Relaxed structures: Al3Pb on amorphous Al2O3

The learned potential PET-MAD made the oxide and the electrode by melting and quenching. DFT then relaxed the atoms toward forces of 0.1 eV/Å.

A periodic stack of oxide and electrode (Al104O87Pb15), relaxed in r2SCAN:
206
Lattice="10.5 0 0 0 10.5 0 0 0 28.5406" pbc="T T T"
O 9.031 2.343 0.111
O 4.559 10.2 0.098
Al 1.68 3.005 0.235
O 0.945 6.612 0.254
O 9.033 8.3 0.422
Al 8.54 10.082 0.435
O 9.175 5.767 0.471
O 6.606 6.64 0.456
O 3.449 2.453 0.578
Al 4.821 1.267 0.653
O 0.296 3.881 1.04
O 1.078 1.333 1.076
Al 5.295 5.707 1.166
O 2.222 9.037 1.244
O 3.67 6.302 1.427
Al 7.666 7.674 1.366
O 7.095 9.289 1.504
Al 0.105 5.575 1.626
O 8.747 0.563 1.939
Al 9.327 2.275 1.884
O 5.962 1.278 2.005
O 8.005 3.351 2.492
O 5.95 4.957 2.58
Al 1.059 0.961 2.784
O 1.278 6.198 2.826
Al 7.06 10.451 2.792
Al 2.265 9.296 2.895
Al 2.975 6.41 3.024
O 7.583 6.963 2.994
Al 6.606 2.46 3.145
Al 7.807 5.077 3.122
O 9.571 5.407 3.212
O 0.033 2.271 3.32
O 0.548 9.808 3.326
O 2.711 0.503 3.376
O 3 8.004 3.819
O 3.454 5.036 3.96
O 7.37 1.156 4.114
O 5.303 2.975 4.144
O 6.239 9.294 4.127
Al 5.249 4.774 4.31
Al 0.296 6.071 4.316
Al 6.761 7.604 4.411
O 7.244 4.677 4.771
O 5.428 6.524 4.85
Al 0.323 2.941 4.985
Al 0.222 9.368 5.016
Al 2.741 0.782 5.176
O 0.934 4.656 5.215
O 0.579 7.618 5.159
O 1.834 2.213 5.423
Al 2.744 4.728 5.612
Al 2.565 8.112 5.603
O 4.446 0.875 5.707
O 9.235 2.62 5.735
O 1.881 9.775 5.662
Al 5.483 9.903 5.689
O 9.275 10.101 5.688
Al 8.03 1.129 5.76
Al 5.147 2.539 5.865
O 7.666 7.613 5.942
Al 7.94 3.808 6.124
O 4.34 4.095 6.134
O 2.957 6.46 6.207
O 4.344 8.616 6.166
O 6.824 2.461 6.431
Al 4.687 6.876 6.429
O 6.965 10.294 6.599
Al 8.27 9.096 6.822
O 8.321 5.012 7.349
Al 7.541 6.606 7.533
O 5.777 6.446 7.709
O 8.375 8.023 8.242
Pb 0.495 10.05 8.769
Al 8.695 4.362 9.074
Pb 2.852 1.969 9.198
Pb 2.248 5.252 9.254
Al 5.04 6.275 9.453
Al 0.012 2.671 9.713
Pb 3.433 8.9 9.655
Al 8.956 7.988 10.004
Pb 7.11 2.286 10.315
Al 1.032 7.612 10.634
Al 8.979 0.195 10.846
Al 7.346 5.899 10.761
Pb 6.353 8.823 11.206
Al 10.055 5.199 11.252
Al 5.129 4.202 11.36
Al 1.096 0.784 11.467
Pb 4.138 0.897 11.948
Pb 2.149 3.716 12.257
Pb 3.772 6.807 12.316
Al 9.666 2.531 12.411
Al 7.528 4.076 12.827
Al 9.742 9.041 12.937
Al 2.044 9.208 12.859
Al 0.743 6.597 13.225
Al 8.556 6.649 13.203
Pb 7.467 0.781 13.88
Al 5.049 3.993 14.086
Al 6.258 7.841 14.124
Al 0.573 0.62 14.356
Al 3.479 8.139 14.984
Al 2.455 2.639 15.087
Al 2.198 5.431 15.292
Al 7.321 5.417 15.281
Al 0.82 8.452 15.374
Al 8.545 8.789 15.499
Al 9.99 5.889 15.638
Al 5.103 1.868 15.675
Pb 9.702 2.877 15.683
Al 5.561 9.725 15.83
Al 2.813 0.056 15.919
Al 4.778 5.978 15.885
Al 7.575 0.982 17.072
Al 10.309 10.352 17.096
Al 3.045 4.114 17.686
Al 5.877 3.434 17.825
Al 8.218 5.79 17.914
Al 0.104 7.333 17.858
Al 1.305 1.877 17.98
Al 3.896 1.469 18.234
Al 2.218 9.165 18.244
Al 0.249 4.543 18.296
Al 8.198 8.66 18.278
Pb 5.293 6.161 18.653
Pb 5.344 9.316 18.685
Al 2.312 6.375 19.004
Al 8.258 3.646 19.519
Al 8.525 0.621 19.623
Al 6.1 1.629 19.697
Al 10.444 9.149 19.86
Pb 0.206 2.289 20.509
Pb 2.479 0.202 20.672
O 2.374 6.302 20.846
O 10.111 7.856 21.23
O 8.122 4.306 21.346
O 5.665 1.79 21.417
O 5.149 4.525 21.549
Al 6.752 5.298 21.83
Al 3.83 5.73 21.763
Al 0.967 6.844 21.822
O 7.165 6.979 21.802
Al 6.843 0.454 22.046
Al 8.643 7.945 22.229
Al 9.628 3.988 22.313
O 7.613 9.353 22.339
O 0.293 5.333 22.619
O 4.491 7.185 22.64
Al 5.777 3.014 22.701
Al 6.024 8.253 22.696
O 5.332 9.952 22.836
O 2.969 5.234 23.249
O 1.585 7.701 23.229
O 7.219 1.767 23.28
O 6.47 4.611 23.565
O 4.65 2.241 23.916
O 9.25 7.509 23.861
O 9.394 3.518 23.976
Al 1.402 4.946 23.997
Al 3.121 6.98 24.03
Al 4.544 0.346 24.059
O 6.603 7.584 24.244
Al 8.315 2.293 24.533
O 2.857 0.704 24.644
O 1.525 3.3 24.671
Al 6.069 5.943 24.661
Al 0.336 7.57 24.732
Al 3.051 2.486 24.77
O 3.416 8.588 25.056
O 1.514 6.27 25.162
O 0.526 9.36 25.191
O 4.444 6.251 25.271
Al 8.106 7.603 25.308
O 9.649 1.388 25.409
Al 2.198 9.797 25.479
O 5.444 0.377 25.613
O 8.076 9.41 25.689
Al 0.2 2.85 25.848
O 7.207 2.483 25.91
Al 5.503 2.104 25.981
O 7.229 6.059 26.03
Al 9.626 10.19 25.973
O 3.987 3.022 26.154
O 9.684 7.368 26.314
Al 4.436 7.702 26.255
Al 6.58 9.883 26.595
O 10.066 4.182 26.693
O 5.872 8.364 26.845
O 1.221 2.121 27.207
O 2.196 10.056 27.228
Al 6.777 5.522 27.609
O 3.355 7.57 27.64
O 9.962 10.3 27.721
O 7.397 0.402 27.804
Al 7.464 2.27 27.751
Al 4.086 3.569 27.841
O 5.602 2.263 27.863
Al 0.981 0.563 28.034
O 7.559 4.062 27.992
Al 9.937 7.106 28.015
O 2.54 4.489 28.089
O 5.105 4.981 28.083
Al 9.343 4.099 28.236
Al 3.222 9.19 28.424
Al 2.597 6.205 28.458

A periodic stack of oxide and electrode (Al104O87Pb15), relaxed in r2SCAN:
206
Lattice="10.5 0 0 0 10.5 0 0 0 28.1428" pbc="T T T"
O 9.836 0.775 0.012
O 7.021 2.296 0.307
O 2.336 1.531 0.416
O 6.727 7.377 0.479
O 2.083 9.635 0.476
Al 2.057 7.778 0.635
Al 8.166 1.02 0.804
O 3.974 7.811 0.837
Al 0.254 9.811 0.871
O 4.999 3.492 1.118
O 0.19 2.999 1.247
Al 6.809 4 1.153
Al 1.312 4.487 1.332
O 2.117 6.19 1.462
O 0.444 8.128 1.601
Al 2.487 0.452 1.836
O 10.253 5.242 1.988
Al 7.049 7.111 2.243
O 6.498 5.457 2.278
O 0.777 0.261 2.417
O 8.541 0.557 2.401
Al 9.573 3.662 2.425
O 7.846 3.504 2.48
Al 4.35 8.198 2.509
Al 4.023 3.251 2.576
O 2.525 4.167 2.729
Al 10.354 6.861 2.665
O 3.538 1.593 2.91
O 3.519 9.676 2.883
O 8.63 7.239 3.049
O 6.051 8.401 2.999
Al 2.538 5.892 3.142
Al 9.915 0.882 3.39
O 3.972 6.787 3.53
O 9.963 2.643 3.826
O 5.066 3.743 3.936
Al 6.881 4.46 3.876
O 1.1 6.495 3.933
Al 4.042 0.388 4.082
O 8.755 5.03 4.535
O 5.789 0.346 4.622
Al 6.258 9.121 4.671
O 6.563 6.124 4.797
Al 8.296 6.752 4.843
O 9.673 0.132 4.993
O 7.333 3.04 5.08
Al 4.874 6.593 5.112
Al 9.075 3.446 5.167
O 7.743 8.541 5.318
Al 4.173 3.73 5.517
O 4.878 8.347 5.524
O 3.176 0.112 5.59
O 2.615 2.898 5.617
O 9.842 7.366 5.633
Al 6.428 1.687 5.748
Al 0.978 6.603 5.752
Al 9.375 9.043 5.819
O 4.077 5.363 5.97
O 2.129 7.823 6.148
O 4.881 2.285 6.364
O 9.998 2.624 6.439
O 0.853 5 6.394
Al 3.36 8.961 6.421
Al 9.394 0.97 6.631
Al 1.181 3.34 6.609
Al 3.232 1.507 6.75
O 7.62 1.049 6.871
O 9.807 9.871 7.299
O 1.797 2.032 7.723
Al 7.559 1.137 8.83
Pb 7.09 4.05 8.895
Pb 3.8 9.906 8.965
Al 9.748 10.067 9.126
Al 1.466 1.198 9.33
Pb 9.716 6.75 9.275
Pb 4.533 6.343 9.367
Pb 6.932 8.862 9.463
Al 5.335 1.625 9.971
Al 1.452 8.964 10.093
Pb 9.806 2.833 10.386
Pb 2.978 3.518 10.512
Al 1.761 6.287 10.48
Al 7.309 6.206 10.756
Al 6.006 3.887 11.545
Al 9.478 9.19 11.701
Al 7.159 0.366 11.826
Al 4.802 9.311 11.873
Pb 2.023 0.469 12.261
Al 4.861 6.465 12.345
Al 9.768 6.584 12.299
Al 4.761 1.577 12.628
Al 1.847 7.803 12.739
Al 7.138 8.089 12.78
Al 9.601 1.238 12.865
Pb 1.155 4.313 13.108
Al 7.671 5.234 13.395
Al 7.266 2.503 13.734
Al 4.875 4.17 13.974
Al 3.007 6.132 14.591
Pb 10.251 9.01 14.846
Al 1.206 1.319 14.93
Al 5.74 6.81 14.987
Al 9.59 2.941 15.095
Pb 3.713 9.277 15.125
Al 5.03 1.68 15.342
Pb 7.117 9.624 15.355
Al 2.875 3.261 15.631
Pb 10.059 5.763 15.71
Al 6.909 4.54 15.996
Al 7.522 1.881 16.424
Al 1.879 7.251 16.82
Al 4.105 5.426 16.914
Al 7.677 7.06 16.863
Al 1.483 10.05 17.011
Al 10.414 1.988 17.535
Al 5.407 2.952 17.927
Al 5.79 9.108 17.896
Pb 3.76 0.589 18.329
Al 2.469 3.256 18.384
Al 9.839 9.712 18.49
Al 10.089 6.838 18.723
Al 8.095 2.908 18.826
Al 4.09 7.359 18.867
Al 7.343 0.452 19.096
Al 1.954 5.812 19.177
Pb 7.379 5.465 19.325
Al 7.769 8.253 19.339
Al 10.415 4.067 19.491
Al 1.69 8.666 19.472
Al 4.449 4.741 19.692
Al 3.275 0.345 20.973
O 7.341 0.542 21.083
O 7.67 8.37 21.146
O 1.962 9.578 21.09
O 4.593 1.658 21.189
O 10.239 3.356 21.248
Al 8.821 2.124 21.346
O 4.596 4.296 21.49
O 9.857 0.662 21.608
Al 8.571 9.799 21.744
O 2.198 1.666 21.777
O 4.607 9.809 21.835
Al 5.791 0.662 21.93
Al 3.645 2.848 22.038
Al 7.346 6.863 22.017
Al 0.648 10.078 22.115
O 5.492 6.96 22.235
Al 1.051 2.905 22.299
O 10.009 8.758 22.406
O 2.289 4.126 22.611
O 7.173 5.067 22.629
Al 5.42 5.257 22.65
Al 4.6 8.363 22.787
O 8.365 2.439 23.167
O 6.089 1.301 23.505
O 8.113 9.973 23.459
Al 8.121 4.1 23.746
O 7.931 7.305 23.664
O 3.96 2.719 23.848
O 3.166 8.338 23.846
O 1.104 10.331 23.85
O 0.627 2.575 24.013
Al 9.187 8.55 24.003
Al 3.171 4.258 24.127
O 5.546 8.759 24.246
Al 7.729 0.986 24.299
O 4.699 5.184 24.287
O 9.535 4.744 24.6
Al 1.685 8.844 24.625
Al 0.448 1.078 24.922
Al 5.084 1.781 24.93
O 0.193 7.957 24.913
Al 6.88 7.909 24.97
Al 0.448 3.909 25.148
O 7.239 4.146 25.316
Al 4.134 9.24 25.283
O 9.29 0.701 25.394
O 2.02 4.747 25.355
O 4.02 0.5 25.518
O 8.24 8.725 25.741
O 6.611 0.963 25.792
Al 5.602 4.86 25.866
O 6.475 6.579 26.126
O 2.519 9.236 26.123
O 5.007 3.158 26.323
O 1.395 1.322 26.357
Al 8.72 4.445 26.381
O 10.137 3.37 26.65
Al 0.012 7.46 26.608
O 5.226 8.818 26.714
Al 8.957 10.081 26.791
O 9.281 6.221 26.851
Al 2.546 5.389 26.982
O 4.294 5.818 26.994
Al 2.797 0.373 27.111
Al 6.017 10.385 27.072
O 1.593 6.9 27.214
Al 7.679 6.517 27.453
O 10.154 8.94 27.47
Al 5.091 7.328 27.679
Al 0.79 2.311 27.839
O 7.525 4.788 27.834
O 4.709 0.71 27.946
Al 5.282 2.369 27.912
O 1.91 4.069 27.889
O 7.541 10.184 27.925

A periodic stack of oxide and electrode (Al104O87Pb15), relaxed in r2SCAN:
206
Lattice="10.5 0 0 0 10.5 0 0 0 28.6935" pbc="T T T"
O 0.329 0.338 0.149
O 8.701 8.755 0.125
O 6.368 0.455 0.488
O 6.092 7.825 0.49
O 8.516 2.224 0.566
Al 6.938 6.327 0.784
Al 6.998 9.288 0.79
Al 9.822 7.572 0.944
Al 10.003 1.476 1.069
Al 4.014 6.494 1.345
Al 2.613 1.789 1.526
O 5.567 5.506 1.633
Al 2.298 9.012 1.615
O 8.419 6.756 1.767
Al 7.415 1.293 1.89
O 0.838 7.923 1.899
O 0.889 2.139 2.028
O 3.473 3.065 2.211
O 2.692 5.68 2.226
O 2.674 0.146 2.3
O 3.704 8.064 2.294
O 6.49 2.608 2.513
O 7.204 9.904 2.478
O 9.158 1.042 2.615
Al 5.955 4.189 2.905
Al 1.417 6.524 3.168
Al 3.015 4.249 3.321
Al 8.583 6.266 3.448
Al 0.029 1.589 3.55
O 10.292 5.812 3.464
O 7.396 4.942 3.8
O 4.611 4.651 4.027
Al 2.678 0.5 4.06
Al 3.947 8.143 4.149
Al 7.189 9.216 4.08
O 8.431 7.882 4.226
O 0.924 0.271 4.418
O 1.842 4.957 4.433
O 2.088 7.688 4.36
O 5.782 8.153 4.37
O 10.172 2.962 4.54
O 2.966 2.081 4.665
O 3.759 9.843 4.805
Al 0.17 4.663 4.895
O 7.284 10.448 5.432
Al 7.548 4.629 5.605
O 5.696 2.64 5.659
Al 4.502 5.269 5.666
O 9.068 5.675 5.653
O 4.057 6.999 5.71
Al 8.973 7.477 5.885
Al 4.007 2.468 5.992
Al 7.008 1.638 6.13
O 6.177 5.66 6.146
Al 5.815 7.513 6.101
Al 1.732 7.681 6.121
O 10.481 8.352 6.058
Al 0.547 10.09 6.079
O 8.182 3.028 6.223
Al 9.929 2.581 6.324
O 0.499 3.956 6.621
O 3.508 4.115 6.553
Al 3.803 9.964 6.637
O 10.181 0.934 6.696
O 7.5 8 6.678
O 2.123 9.352 6.714
O 5.274 9.059 6.983
O 3.795 1.152 7.197
Al 6.983 9.654 7.231
O 1.704 6.348 7.266
Al 1.97 4.546 7.412
O 6.882 0.872 7.725
Al 3.715 1.434 9.071
Pb 7.449 5.182 9.198
Al 1.578 6.496 9.198
Pb 9.387 9.547 9.368
Al 6.615 1.214 9.5
Pb 4.54 6.584 9.696
Al 2.641 3.975 9.883
Al 1.172 1.667 9.993
Al 6.93 8.251 10.05
Pb 2.077 9.276 10.019
Al 5.316 3.489 10.088
Al 10.336 4.143 10.102
Al 9.623 6.802 10.117
Al 4.835 9.863 10.345
Al 9.015 1.697 10.587
Al 8.008 3.974 11.82
Al 3.126 0.868 12.165
Al 4.091 4.706 12.301
Al 1.562 3.583 12.481
Pb 6.524 6.497 12.525
Al 5.711 2.335 12.59
Al 10.23 5.57 12.581
Pb 9.64 8.583 12.582
Al 0.374 1.073 12.662
Pb 2.263 6.915 12.716
Pb 6.636 10.063 12.836
Al 8.376 1.816 13.438
Al 1.852 9.578 13.809
Al 3.58 2.891 14.259
Al 8.395 4.677 14.391
Al 4.284 0.215 14.525
Pb 4.674 7.62 15.021
Al 6.437 2.191 15.378
Pb 0.769 1.686 15.562
Pb 0.475 5.912 15.664
Pb 7.948 7.857 15.71
Al 8.501 0.305 15.849
Al 4.795 4.75 15.759
Al 0.344 8.981 16.008
Al 8.873 2.99 16.453
Al 2.356 3.934 16.541
Al 4.23 1.693 16.688
Al 7.226 5.093 16.703
Al 6.008 10.038 16.669
Al 3.06 9.452 16.754
Al 3.146 6.483 17.366
Al 0.818 0.184 18.225
Al 6.584 2.106 18.286
Al 9.126 9.043 18.523
Al 7.136 7.09 18.709
Al 1.05 7.895 18.66
Al 4.8 8.412 18.808
Al 8.513 4.205 18.952
Pb 5.265 4.785 19.037
Al 9.225 1.534 19.102
Pb 2.962 2.083 19.109
Pb 1.078 4.647 19.175
Al 6.854 10.108 19.237
Al 9.486 6.57 19.809
Al 2.705 9.657 19.77
Al 3.021 6.734 20.054
O 9.314 1.362 20.939
Al 8.437 10.282 21.423
Al 8.167 2.512 21.679
O 9.411 6.562 21.652
O 2.447 9.91 21.67
O 10.141 9.582 21.76
O 3.163 6.819 21.934
O 6.915 3.749 21.971
O 4.716 1.661 22.148
O 6.672 6.299 22.105
Al 0.927 0.156 22.296
O 1.339 1.99 22.258
Al 8.097 5.282 22.306
O 5.167 9.103 22.296
O 7.353 0.98 22.35
O 9.302 3.724 22.417
Al 3.422 8.584 22.373
O 3.619 3.9 22.504
Al 3.073 2.16 22.626
Al 5.367 3.313 22.583
Al 6.473 7.896 22.639
Al 9.609 8.091 22.555
O 7.972 8.822 22.586
Al 5.747 0.3 22.7
Al 0.379 3.349 23.056
Al 2.882 5.438 23.052
O 1.129 5.019 23.351
O 8.58 5.83 24.047
O 0.17 7.72 23.983
O 0.86 10.403 24.033
O 3.042 8.38 24.083
O 3.068 1.645 24.321
O 5.489 3.128 24.332
Al 10.382 6.003 24.326
O 5.502 0.261 24.434
O 6.094 7.637 24.397
O 3.873 5.728 24.561
O 0.426 2.739 24.702
Al 4.339 7.456 24.913
Al 1.54 1.164 25.145
Al 1.306 8.836 25.085
Al 4.648 1.738 25.224
Al 7.297 6.496 25.185
Al 4.934 4.447 25.412
O 6.218 5.414 25.931
O 0.165 5.433 25.968
Al 5.767 9.85 25.971
O 2.132 10.174 26.103
O 3.973 3.235 26.255
Al 0.374 3.547 26.34
O 2.027 7.449 26.338
O 8.459 7.027 26.442
O 4.62 8.454 26.38
O 10.414 9.159 26.544
O 7.351 9.569 26.509
O 4.981 0.766 26.717
O 1.353 2.009 26.778
Al 8.759 8.739 26.986
O 9.276 3.765 27.106
Al 9.232 5.62 27.297
Al 2.752 2.902 27.433
Al 3.253 8.162 27.44
O 1.73 4.336 27.519
Al 1.55 6.104 27.462
Al 1.109 10.093 27.541
O 6.229 2.961 27.902
Al 5.323 1.555 28.248
Al 7.84 3.428 28.159
O 7.842 5.223 28.448
O 10.473 6.473 28.356
O 3.218 6.658 28.422
O 3.483 1.84 28.646
O 2.407 9.231 28.554

A periodic stack of oxide and electrode (Al104O87Pb15), relaxed in r2SCAN:
206
Lattice="10.5 0 0 0 10.5 0 0 0 28.1549" pbc="T T T"
O 7.746 2.88 0.141
O 8.715 5.473 0.196
O 7.97 0.152 0.276
Al 4.701 4.874 0.523
O 5.082 3.056 0.66
O 5.685 6.285 0.749
Al 7.474 6.717 0.758
O 2.98 5.026 1.004
O 4.372 0.41 1.084
O 3.574 8.229 1.1
Al 1.914 7.304 1.259
Al 2.715 9.881 1.296
Al 0.543 1.804 1.382
O 0.471 6.051 1.37
Al 6.665 2.93 1.557
O 6.871 8.243 1.706
O 1.381 3.23 1.84
Al 5.143 7.775 1.946
Al 8.281 0.387 1.955
O 1.942 0.852 1.995
O 1.275 8.88 1.95
O 6.77 1.28 2.402
O 9.604 1.549 2.409
Al 1.874 4.848 2.504
O 8.141 6.33 2.459
O 6.406 4.21 2.644
O 9.009 9.479 2.61
Al 5.171 0.509 2.667
Al 9.854 6.001 2.8
O 2.358 6.582 2.883
Al 2.524 2.235 3.103
Al 8.086 8.048 3.092
O 5.08 9.325 3.123
O 4.985 6.723 3.445
Al 0.239 8.972 3.437
O 3.045 3.909 3.538
O 4.115 1.485 3.688
O 0.349 4.862 3.691
O 9.824 7.491 3.751
Al 6.229 5.42 3.88
Al 10.106 1.427 4.105
O 1.267 1.93 4.337
Al 3.228 7.019 4.343
O 10.284 10.259 4.62
O 7.268 8.129 4.699
O 1.633 8.356 4.828
Al 5.658 8.906 4.767
O 7.566 5.458 5.145
O 8.793 1.906 5.193
Al 3.592 4.285 5.172
O 5.87 0.112 5.332
O 5.219 4.818 5.264
Al 0.761 5.001 5.405
O 2.488 5.675 5.426
O 4.127 8.239 5.425
Al 4.496 1.466 5.507
Al 7.207 1.222 5.879
O 6.031 2.493 5.944
O 3.007 0.413 6.032
O 3.322 2.8 6.035
Al 8.338 6.971 5.96
Al 2.77 9.196 6.04
Al 1.763 1.887 6.084
O 10.234 6.201 6.129
Al 0.557 7.735 6.22
O 0.648 3.495 6.293
Al 6.63 4.249 6.321
Al 9.656 10.265 6.336
O 9.522 8.54 6.408
O 0.251 1.114 6.81
Al 9.665 2.638 6.771
O 8.131 0.356 7.11
O 8.218 3.591 7.132
O 1.772 8.453 7.317
Al 7.147 6.89 8.301
Al 7.971 3.825 8.93
Al 7.75 0.428 9.01
Al 5.381 4.894 8.961
Al 2.134 8.425 9.137
Al 4.785 7.934 9.184
Al 5.808 2.232 9.44
Pb 3.498 0.457 9.629
Pb 0.341 4.525 9.608
Pb 9.661 8.041 9.573
Pb 0.014 0.908 9.779
Al 3.255 3.367 9.925
Al 3.091 6.007 9.9
Al 6.979 8.723 10.429
Al 7.606 5.758 10.705
Al 8.01 2.393 11.329
Al 1.157 7.19 11.485
Al 5.706 0.454 11.625
Al 5.56 4.066 11.745
Al 5.173 6.833 11.729
Al 0.56 2.68 11.953
Al 9.693 5.163 12.445
Al 8.866 7.811 12.47
Al 3.01 5.506 12.729
Pb 3.303 9.262 12.696
Pb 0.242 10.184 12.843
Pb 3.359 2.234 12.887
Al 7.935 0.067 13.039
Al 6.149 8.643 13.411
Al 6.387 2.324 13.664
Al 9.152 2.685 13.762
Al 0.627 6.807 14.088
Al 1.207 4.052 14.333
Pb 4.881 5.016 15.087
Pb 8.093 5.431 15.23
Pb 9.168 8.491 15.6
Al 6.752 10.449 15.569
Pb 3.454 0.225 15.71
Pb 3 7.547 15.734
Pb 0.424 1.304 15.899
Al 6.037 7.733 15.95
Al 8.139 2.357 16.175
Al 5.393 2.256 16.337
Al 2.84 3.213 16.38
Pb 0.482 5.322 17.09
Al 8.409 0.291 17.955
Al 7.033 3.909 18.216
Al 5.601 6.07 18.386
Al 1.758 8.599 18.424
Al 5.617 0.305 18.512
Al 7.018 8.42 18.543
Al 9.691 8.535 18.493
Al 9.505 2.929 18.623
Al 4.328 8.423 18.567
Al 1.772 2.846 18.843
Al 4.515 2.857 18.905
Al 8.661 6.01 18.91
Pb 2.815 5.658 19.213
Al 3.004 0.42 19.298
Al 0.195 0.568 19.261
Al 7.294 1.87 19.85
O 9.276 6.033 20.629
Al 9.781 7.743 21.028
O 0.021 0.468 21.148
O 2.871 0.258 21.22
Al 1.33 9.872 21.64
O 7.683 1.748 21.662
O 0.971 8.122 21.714
Al 9.278 4.82 21.9
Al 9.423 1.554 21.999
Al 3.589 1.591 22.141
O 10.113 3.197 22.14
O 7.517 4.375 22.086
O 4.967 2.751 22.191
O 8.697 8.373 22.197
O 0.801 5.533 22.345
Al 6.673 2.937 22.64
O 2.576 2.981 22.649
O 6.096 7.082 22.562
Al 1.115 3.884 22.828
Al 1.875 6.912 22.808
O 3.36 8.111 23.026
O 3.362 5.637 23.057
Al 4.07 4.003 23.191
Al 7.294 8.334 23.169
Al 7.175 5.757 23.337
O 1.485 10.196 23.418
O 8.982 5.635 23.457
Al 4.593 6.872 23.489
O 4.005 0.673 23.699
O 9.346 0.847 23.69
O 5.761 4.726 23.812
O 6.721 9.827 23.758
Al 3.132 9.634 23.851
O 6.609 2.012 24.246
Al 7.68 0.579 24.38
O 0.707 4.239 24.51
Al 10.324 5.84 24.543
O 1.068 7.163 24.547
Al 0.305 0.327 24.563
O 7.421 7.221 24.599
Al 4.922 1.7 24.849
O 4.191 3.296 24.88
O 4.883 6.641 25.267
O 0.931 1.719 25.503
O 3.08 9.002 25.501
Al 5.076 4.82 25.586
Al 0.224 3.334 25.9
Al 1.45 8.22 25.989
O 0.544 9.783 25.978
O 8.019 0.302 26.094
O 9.612 5.621 26.127
Al 6.487 7.134 26.082
O 9.03 2.983 26.231
O 6.67 5.158 26.42
O 4.71 0.929 26.467
O 5.701 8.929 26.746
Al 4.126 9.688 26.755
Al 1.347 0.767 26.983
Al 8.213 4.445 26.989
O 4.018 4.642 27.025
Al 7.355 9.488 27.239
O 0.866 4.286 27.29
Al 8.611 1.557 27.364
O 7.713 7.733 27.364
O 1.24 7.26 27.498
O 2.581 2.224 27.633
Al 10.449 5.865 27.734
O 2.564 10.122 27.664
Al 2.495 4.001 27.765
O 10.429 1.316 27.964
Al 4.22 1.706 28.031
